Relaxed structures from a DFT study of a free-standing 0.48 nm diameter [100] nanowire of RuAl (Pm-3m); 4 atoms per repeat

They can include metastable forms, forms that only their symmetry keeps from distorting, and reference structures, such as a clean host or a free molecule. Many lattices were held, and may come from another functional.

A wire (2 Al and 2 Ru atoms), relaxed in PBEsol:
4
Lattice="2.983 0 0 0 14 0 0 -7 12.1244" pbc="T F F"
Ru 0.025 3.447 4.691
Al 1.518 4.868 6.01
Al 1.516 2.132 6.115
Ru 0.026 3.553 7.433

A wire (2 Al and 2 Ru atoms), relaxed in r2SCAN:
4
Lattice="2.983 0 0 0 14 0 0 -7 12.1244" pbc="T F F"
Ru 0 3.5 4.66
Al 1.492 2.159 6.062
Al 1.492 4.841 6.062
Ru 0 3.5 7.464
